Relaxed structures: I4/mmm Pt2Si(101) on Pnma Co2Si(001)

5 cells of Pt2Si(101) on 4 of Co2Si(001), with [10-1] along [010]; the film is strained by +2.5% and −2.5% in the plane and +0.5% along its normal. The learned potential PET-MAD placed the film on the substrate, for up to three pairs of terminations. DFT then relaxed up to 6 Å on each side of the interface, with the rest of the substrate held and the rest of the film rigid, and the same atoms of each slab alone.

The strained slab of I4/mmm Pt2Si(101) alone (40 Pt and 20 Si atoms), relaxed in r2SCAN+rVV10:
60
Lattice="-7.3186 0 0 -3.6593 -9.5954 0 0 0 25.6" pbc="T T F"
Pt -6.572 -9.472 7.276
Pt -2.913 -7.553 7.276
Pt -6.572 -5.634 7.276
Pt -2.913 -3.715 7.276
Pt -6.572 -1.796 7.276
Si -4.174 -9.474 7.794
Si -7.834 -7.555 7.794
Si -4.175 -5.636 7.794
Si -7.834 -3.717 7.794
Si -4.174 -1.798 7.794
Pt -9.003 -9.474 8.727
Pt -5.344 -7.554 8.726
Pt -9.003 -5.636 8.727
Pt -5.344 -3.716 8.726
Pt -1.685 -1.797 8.727
Pt -4.094 -9.463 10.312
Pt -7.753 -7.544 10.312
Pt -4.094 -5.625 10.312
Pt -7.753 -3.706 10.312
Pt -4.094 -1.787 10.312
Si -9.017 -9.463 11.158
Si -5.358 -7.544 11.158
Si -9.017 -5.625 11.158
Si -5.358 -3.706 11.158
Si -1.699 -1.787 11.158
Pt -6.634 -9.464 11.979
Pt -2.975 -7.545 11.979
Pt -6.634 -5.626 11.979
Pt -2.975 -3.707 11.979
Pt -6.634 -1.788 11.979
Pt -9.148 -9.464 13.617
Pt -5.489 -7.545 13.617
Pt -9.148 -5.626 13.617
Pt -5.489 -3.707 13.617
Pt -1.829 -1.788 13.617
Si -6.765 -9.463 14.427
Si -3.105 -7.544 14.427
Si -6.764 -5.625 14.427
Si -3.105 -3.706 14.427
Si -6.765 -1.787 14.427
Pt -4.38 -9.464 15.279
Pt -8.039 -7.545 15.279
Pt -4.38 -5.626 15.279
Pt -8.039 -3.707 15.279
Pt -4.38 -1.788 15.279
Pt -6.787 -9.464 16.845
Pt -3.128 -7.545 16.845
Pt -6.787 -5.626 16.845
Pt -3.128 -3.707 16.845
Pt -6.787 -1.788 16.845
Si -4.282 -9.464 17.813
Si -7.941 -7.545 17.813
Si -4.282 -5.626 17.813
Si -7.941 -3.707 17.813
Si -4.282 -1.788 17.813
Pt -9.205 -9.465 18.301
Pt -5.546 -7.546 18.301
Pt -9.205 -5.627 18.301
Pt -5.546 -3.707 18.301
Pt -1.887 -1.788 18.301
